Relaxed crystal structures

Hg7Be8SnTe16 (P-4), relaxed in r2SCAN+rVV10:
{"group": "P-4", "cell": {"a": 8.749, "c": 11.769}, "sites": [["Sn", "1a", 0, 0, 0], ["Hg", "1c", 0.5, 0.5, 0], ["Hg", "2g", 0, 0.5, 0.5016], ["Hg", "4h", 0.248, 0.253, 0.2515], ["Be", "1b", 0, 0, 0.5], ["Be", "1d", 0.5, 0.5, 0.5], ["Be", "2g", 0, 0.5, -0.0013], ["Be", "4h", 0.2531, 0.2533, 0.7472], ["Te", "4h", 0.2901, -0.0277, 0.1342], ["Te", "4h", 0.7762, 0.4735, 0.1244], ["Te", "4h", 0.7756, -0.0276, 0.6244], ["Te", "4h", 0.278, 0.4763, 0.6234]]}

CuHgTeI (Pna21), relaxed in r2SCAN+rVV10:
{"group": "Pna2_1", "cell": {"a": 7.697, "b": 8.802, "c": 7.233}, "sites": [["Hg", "4a", 0.0339, 0.0542, 0.029], ["Cu", "4a", 0.0474, 0.6145, -0.0331], ["Te", "4a", 0.1437, 0.1674, 0.3555], ["I", "4a", 0.0864, 0.6317, 0.3287]]}

CuHg3Be3AlTe8 (P-4), relaxed in r2SCAN+rVV10:
{"group": "P-4", "cell": {"a": 6.105, "c": 11.84}, "sites": [["Cu", "1a", 0, 0, 0], ["Al", "1c", 0.5, 0.5, 0], ["Hg", "1d", 0.5, 0.5, 0.5], ["Be", "1b", 0, 0, 0.5], ["Hg", "2g", 0, 0.5, 0.2499], ["Be", "2g", 0, 0.5, 0.7506], ["Te", "4h", 0.2732, 0.2216, 0.1223], ["Te", "4h", 0.8007, 0.7482, 0.6251]]}

HgBe2Te3 (I-4m2), relaxed in r2SCAN+rVV10:
{"group": "I-4m2", "cell": {"a": 4.143, "c": 18.252}, "sites": [["Hg", "2a", 0, 0, 0], ["Be", "4e", 0, 0, 0.3253], ["Te", "4f", 0, 0.5, 0.1021], ["Te", "2d", 0, 0.5, 0.75]]}

HgBe2Te3 (Imm2), relaxed in r2SCAN+rVV10:
{"group": "Imm2", "cell": {"a": 4.136, "b": 12.5, "c": 5.991}, "sites": [["Hg", "2a", 0, 0, 0], ["Be", "4d", 0, 0.3293, 0.0109], ["Te", "2b", 0, 0.5, 0.8173], ["Te", "4d", 0, 0.1848, 0.7359]]}

HgBe2Te3 (Cmc21), relaxed in r2SCAN+rVV10:
{"group": "Cmc2_1", "cell": {"a": 4.116, "b": 21.844, "c": 6.902}, "sites": [["Hg", "4a", 0, 0.1139, 0.001], ["Be", "4a", 0, 0.4428, -0.008], ["Be", "4a", 0, 0.7786, -0.0119], ["Te", "4a", 0, 0.113, 0.403], ["Te", "4a", 0, 0.4573, 0.3402], ["Te", "4a", 0, 0.7668, 0.3477]]}

HgBe2Te3 (Cmc21), relaxed in r2SCAN+rVV10:
{"group": "Cmc2_1", "cell": {"a": 12.478, "b": 7.222, "c": 6.858}, "sites": [["Hg", "4a", 0, 0.1764, 0.521], ["Be", "8b", 0.172, 0.3404, 0.018], ["Te", "8b", 0.1861, 0.3505, 0.3765], ["Te", "4a", 0, 0.205, 0.9289]]}
